Relaxed crystal structures

HfOsTe (F-43m), relaxed in r2SCAN+rVV10:
{"group": "F-43m", "cell": {"a": 6.279}, "sites": [["Hf", "4a", 0, 0, 0], ["Te", "4b", 0.5, 0.5, 0.5], ["Os", "4c", 0.25, 0.25, 0.25]]}

PoTe (P3221), relaxed in r2SCAN+rVV10:
{"group": "P3_221", "cell": {"a": 4.505, "c": 12.211}, "sites": [["Te", "3a", 0.2424, 0, "2/3"], ["Po", "3b", 0.3095, 0, "1/6"]]}

Bi6CdTe4 (R-3m), relaxed in r2SCAN+rVV10:
{"group": "R-3m", "cell": {"a": 4.433, "c": 65.323}, "sites": [["Cd", "3a", 0, 0, 0], ["Te", "6c", 0, 0, 0.3585], ["Bi", "6c", 0, 0, 0.7229], ["Te", "6c", 0, 0, 0.0821], ["Bi", "6c", 0, 0, 0.4552], ["Bi", "6c", 0, 0, 0.8138]]}

Bi6CdTe4 (P-3m1), relaxed in r2SCAN+rVV10:
{"group": "P-3m1", "cell": {"a": 4.4, "c": 22.411}, "sites": [["Cd", "1a", 0, 0, 0], ["Te", "2d", "1/3", "2/3", 0.0739], ["Bi", "2d", "1/3", "2/3", 0.8348], ["Te", "2c", 0, 0, 0.2415], ["Bi", "2d", "1/3", "2/3", 0.359], ["Bi", "2d", "1/3", "2/3", 0.5661]]}

Bi6CdTe4 (P3m1), relaxed in r2SCAN+rVV10:
{"group": "P3m1", "cell": {"a": 4.407, "c": 22.263}, "sites": [["Cd", "1a", 0, 0, 0], ["Te", "1c", "2/3", "1/3", 0.0735], ["Bi", "1b", "1/3", "2/3", 0.1654], ["Te", "1a", 0, 0, 0.242], ["Bi", "1b", "1/3", "2/3", 0.3689], ["Bi", "1c", "2/3", "1/3", 0.4435], ["Bi", "1a", 0, 0, 0.5594], ["Bi", "1b", "1/3", "2/3", 0.6339], ["Te", "1c", "2/3", "1/3", 0.7531], ["Bi", "1a", 0, 0, 0.8297], ["Te", "1b", "1/3", "2/3", 0.9235]]}

TlBi2AuTe4 (R-3m), relaxed in r2SCAN+rVV10:
{"group": "R-3m", "cell": {"a": 4.43, "c": 44.212}, "sites": [["Au", "3a", 0, 0, 0], ["Te", "6c", 0, 0, 0.3677], ["Bi", "6c", 0, 0, 0.7432], ["Te", "6c", 0, 0, 0.1175], ["Tl", "3b", 0, 0, 0.5]]}

TlAgBi2Te4 (R-3m), relaxed in r2SCAN+rVV10:
{"group": "R-3m", "cell": {"a": 4.446, "c": 44.541}, "sites": [["Ag", "3a", 0, 0, 0], ["Te", "6c", 0, 0, 0.3691], ["Bi", "6c", 0, 0, 0.7438], ["Te", "6c", 0, 0, 0.1176], ["Tl", "3b", 0, 0, 0.5]]}

AgPbBi3Te3 (Pm-3m), relaxed in r2SCAN+rVV10:
{"group": "Pm-3m", "cell": {"a": 6.302}, "sites": [["Ag", "1a", 0, 0, 0], ["Te", "3d", 0.5, 0, 0], ["Bi", "3c", 0, 0.5, 0.5], ["Pb", "1b", 0.5, 0.5, 0.5]]}

Bi4PdTe3 (R3m), relaxed in r2SCAN+rVV10:
{"group": "R3m", "cell": {"a": 4.519, "c": 42.217}, "sites": [["Te", "3a", 0, 0, 0], ["Bi", "3a", 0, 0, 0.7132], ["Te", "3a", 0, 0, 0.4219], ["Pd", "3a", 0, 0, 0.7836], ["Bi", "3a", 0, 0, 0.1501], ["Bi", "3a", 0, 0, 0.8566], ["Te", "3a", 0, 0, 0.5806], ["Bi", "3a", 0, 0, 0.2872]]}

Bi4NiTe3 (R3m), relaxed in r2SCAN+rVV10:
{"group": "R3m", "cell": {"a": 4.49, "c": 41.681}, "sites": [["Te", "3a", 0, 0, 0], ["Bi", "3a", 0, 0, 0.7134], ["Te", "3a", 0, 0, 0.4247], ["Ni", "3a", 0, 0, 0.7773], ["Bi", "3a", 0, 0, 0.1461], ["Bi", "3a", 0, 0, 0.8531], ["Te", "3a", 0, 0, 0.5783], ["Bi", "3a", 0, 0, 0.2859]]}

Bi4PtTe3 (R3m), relaxed in r2SCAN+rVV10:
{"group": "R3m", "cell": {"a": 4.53, "c": 41.967}, "sites": [["Te", "3a", 0, 0, 0], ["Bi", "3a", 0, 0, 0.7132], ["Te", "3a", 0, 0, 0.4232], ["Pt", "3a", 0, 0, 0.7841], ["Bi", "3a", 0, 0, 0.1495], ["Bi", "3a", 0, 0, 0.8571], ["Te", "3a", 0, 0, 0.58], ["Bi", "3a", 0, 0, 0.2872]]}
